Relaxed structures from a DFT study of an adatom of Se on free-standing monolayer 2H-MoSe2

They can include metastable forms and reference structures, such as a clean host or a free molecule. Learned potentials proposed many of the starting structures, and made any amorphous part.

A slab (Mo81Se163, charge -2), relaxed in r2SCAN+rVV10:
244
Lattice="29.733 0 0 -14.8665 25.7495 0 0 0 19" pbc="T T F"
Se 0.006 1.924 6.766
Se 3.307 1.909 6.784
Se 6.611 1.908 6.786
Se 9.913 1.907 6.791
Se 13.214 1.906 6.792
Se 16.516 1.907 6.79
Se 19.818 1.908 6.785
Se 23.123 1.909 6.783
Se 26.423 1.924 6.766
Se -1.652 4.771 6.787
Se 1.654 4.777 6.783
Se 4.957 4.771 6.786
Se 8.26 4.769 6.79
Se 11.563 4.768 6.791
Se 14.866 4.768 6.791
Se 18.169 4.769 6.789
Se 21.472 4.772 6.785
Se 24.775 4.777 6.782
Se -3.303 7.634 6.79
Se 0 7.634 6.79
Se 3.304 7.634 6.79
Se 6.608 7.631 6.791
Se 9.911 7.63 6.791
Se 13.214 7.629 6.791
Se 16.518 7.63 6.79
Se 19.822 7.632 6.79
Se 23.124 7.634 6.789
Se -4.955 10.493 6.794
Se -1.652 10.493 6.795
Se 1.651 10.493 6.794
Se 4.955 10.492 6.793
Se 8.258 10.491 6.792
Se 11.562 10.49 6.791
Se 14.867 10.49 6.79
Se 18.171 10.491 6.791
Se 21.475 10.493 6.792
Se 13.215 13.35 6.789
Se -6.606 13.353 6.795
Se -3.303 13.353 6.797
Se 0 13.353 6.797
Se 3.302 13.352 6.796
Se 6.605 13.351 6.793
Se 9.909 13.35 6.79
Se 16.52 13.35 6.79
Se 19.824 13.351 6.792
Se -8.256 16.212 6.794
Se -4.954 16.213 6.797
Se -1.652 16.213 6.798
Se 1.65 16.212 6.797
Se 4.953 16.212 6.794
Se 8.255 16.21 6.79
Se 11.561 16.209 6.785
Se 14.868 16.21 6.785
Se 18.175 16.211 6.79
Se -9.907 19.072 6.79
Se -6.605 19.073 6.795
Se -3.303 19.073 6.797
Se -0.001 19.073 6.797
Se 3.301 19.072 6.795
Se 6.604 19.072 6.789
Se 9.904 19.067 6.782
Se 13.215 19.07 6.782
Se 16.525 19.068 6.782
Se -11.56 21.934 6.787
Se -8.256 21.933 6.79
Se -4.954 21.933 6.794
Se -1.652 21.933 6.796
Se 1.65 21.933 6.794
Se 4.952 21.932 6.789
Se 8.257 21.934 6.787
Se 11.551 21.922 6.765
Se 14.878 21.922 6.766
Se -13.197 24.793 6.766
Se -9.902 24.793 6.783
Se -6.603 24.794 6.79
Se -3.302 24.794 6.793
Se -0.001 24.794 6.793
Se 3.299 24.794 6.79
Se 6.598 24.793 6.782
Se 9.894 24.793 6.766
Se 13.215 24.796 6.81
Mo 0.046 0.027 8.421
Mo 6.61 0 8.442
Mo 9.912 0 8.447
Mo 13.215 0 8.448
Mo 16.517 0 8.446
Mo 19.819 0 8.441
Mo 26.383 0.026 8.421
Mo 1.65 2.868 8.434
Mo 4.958 2.863 8.439
Mo 8.26 2.861 8.444
Mo 11.563 2.861 8.446
Mo 14.866 2.861 8.446
Mo 18.169 2.861 8.443
Mo 21.471 2.863 8.438
Mo 24.779 2.868 8.434
Mo 28.081 2.854 8.433
Mo -3.305 5.724 8.441
Mo 0.001 5.724 8.441
Mo 3.305 5.724 8.442
Mo 6.608 5.723 8.444
Mo 9.911 5.722 8.446
Mo 13.215 5.722 8.446
Mo 16.518 5.722 8.445
Mo 19.821 5.723 8.443
Mo 23.124 5.724 8.441
Mo -4.956 8.584 8.446
Mo -1.652 8.584 8.447
Mo 1.652 8.584 8.447
Mo 4.956 8.584 8.447
Mo 8.259 8.584 8.446
Mo 11.563 8.583 8.446
Mo 14.866 8.583 8.446
Mo 18.17 8.583 8.446
Mo 21.473 8.584 8.446
Mo -6.607 11.445 8.449
Mo 3.303 11.445 8.45
Mo 6.607 11.444 8.448
Mo 9.911 11.444 8.446
Mo 13.215 11.444 8.445
Mo 16.518 11.444 8.446
Mo 19.822 11.444 8.447
Mo -8.259 14.305 8.449
Mo 4.955 14.305 8.45
Mo 8.259 14.304 8.446
Mo 11.562 14.305 8.443
Mo 14.867 14.305 8.442
Mo 18.171 14.304 8.446
Mo -9.909 17.166 8.447
Mo 6.606 17.166 8.446
Mo 9.91 17.164 8.441
Mo 13.215 17.164 8.438
Mo 16.519 17.164 8.441
Mo -11.562 20.025 8.441
Mo -8.259 20.027 8.447
Mo 4.955 20.027 8.447
Mo 8.258 20.025 8.441
Mo 11.556 20.026 8.433
Mo 14.873 20.025 8.434
Mo 13.214 22.835 8.421
Mo -9.909 22.889 8.441
Mo -6.607 22.888 8.447
Mo -3.303 22.888 8.45
Mo 0 22.888 8.45
Mo 3.303 22.888 8.446
Mo 6.605 22.889 8.441
Mo 9.917 22.892 8.433
Mo 16.512 22.892 8.434
Mo -11.557 25.745 8.434
Mo 8.253 25.745 8.433
Mo -3.304 11.445 8.451
Mo 0 11.445 8.451
Mo -4.955 14.305 8.452
Mo -1.652 14.306 8.453
Mo 1.652 14.305 8.452
Mo -6.607 17.166 8.451
Mo -3.303 17.166 8.453
Mo 0 17.166 8.453
Mo 3.303 17.166 8.451
Mo -4.955 20.027 8.451
Mo -1.652 20.027 8.452
Mo 1.651 20.027 8.451
Se 13.214 24.795 9.995
Se 0.007 1.91 10.093
Se 3.303 1.907 10.088
Se 6.606 1.908 10.097
Se 9.91 1.908 10.101
Se 13.215 1.908 10.102
Se 16.519 1.908 10.1
Se 19.823 1.908 10.096
Se 23.126 1.907 10.087
Se 26.422 1.91 10.092
Se -1.652 4.761 10.092
Se 1.653 4.77 10.096
Se 4.955 4.767 10.097
Se 8.259 4.768 10.099
Se 11.563 4.769 10.101
Se 14.867 4.769 10.101
Se 18.171 4.768 10.098
Se 21.474 4.767 10.096
Se 24.776 4.77 10.095
Se -3.304 7.627 10.1
Se 0 7.627 10.101
Se 3.304 7.629 10.1
Se 6.608 7.629 10.101
Se 9.911 7.629 10.101
Se 13.215 7.63 10.101
Se 16.518 7.629 10.1
Se 19.822 7.629 10.1
Se 23.125 7.628 10.1
Se -4.956 10.489 10.104
Se -1.652 10.489 10.104
Se 1.652 10.489 10.104
Se 4.956 10.49 10.103
Se 8.26 10.49 10.102
Se 11.563 10.491 10.101
Se 14.866 10.491 10.1
Se 18.17 10.49 10.101
Se 21.473 10.49 10.103
Se -6.608 13.351 10.105
Se -3.304 13.351 10.107
Se 0 13.351 10.107
Se 3.305 13.351 10.106
Se 6.608 13.352 10.103
Se 9.912 13.352 10.1
Se 13.215 13.352 10.098
Se 16.517 13.352 10.1
Se 19.821 13.351 10.103
Se -8.261 16.213 10.104
Se -4.956 16.213 10.107
Se -1.652 16.213 10.108
Se 1.653 16.213 10.107
Se 4.957 16.213 10.104
Se 8.26 16.213 10.099
Se 11.564 16.214 10.096
Se 14.865 16.214 10.096
Se 18.169 16.213 10.099
Se -9.913 19.075 10.1
Se -6.609 19.074 10.105
Se -3.304 19.074 10.107
Se 0.001 19.074 10.107
Se 3.305 19.075 10.104
Se 6.609 19.075 10.1
Se 9.911 19.072 10.094
Se 13.214 19.074 10.087
Se 16.518 19.072 10.095
Se -11.569 21.938 10.092
Se -8.261 21.936 10.101
Se -4.956 21.936 10.104
Se -1.652 21.936 10.106
Se 1.653 21.936 10.104
Se 4.958 21.936 10.1
Se 8.265 21.939 10.091
Se 11.564 21.927 10.092
Se 14.865 21.927 10.092
Se -13.209 24.801 10.093
Se -9.91 24.796 10.096
Se -6.608 24.797 10.1
Se -3.304 24.797 10.103
Se 0.001 24.797 10.103
Se 3.305 24.797 10.099
Se 6.606 24.796 10.095
Se 9.905 24.801 10.092
Se 13.212 24.791 12.235
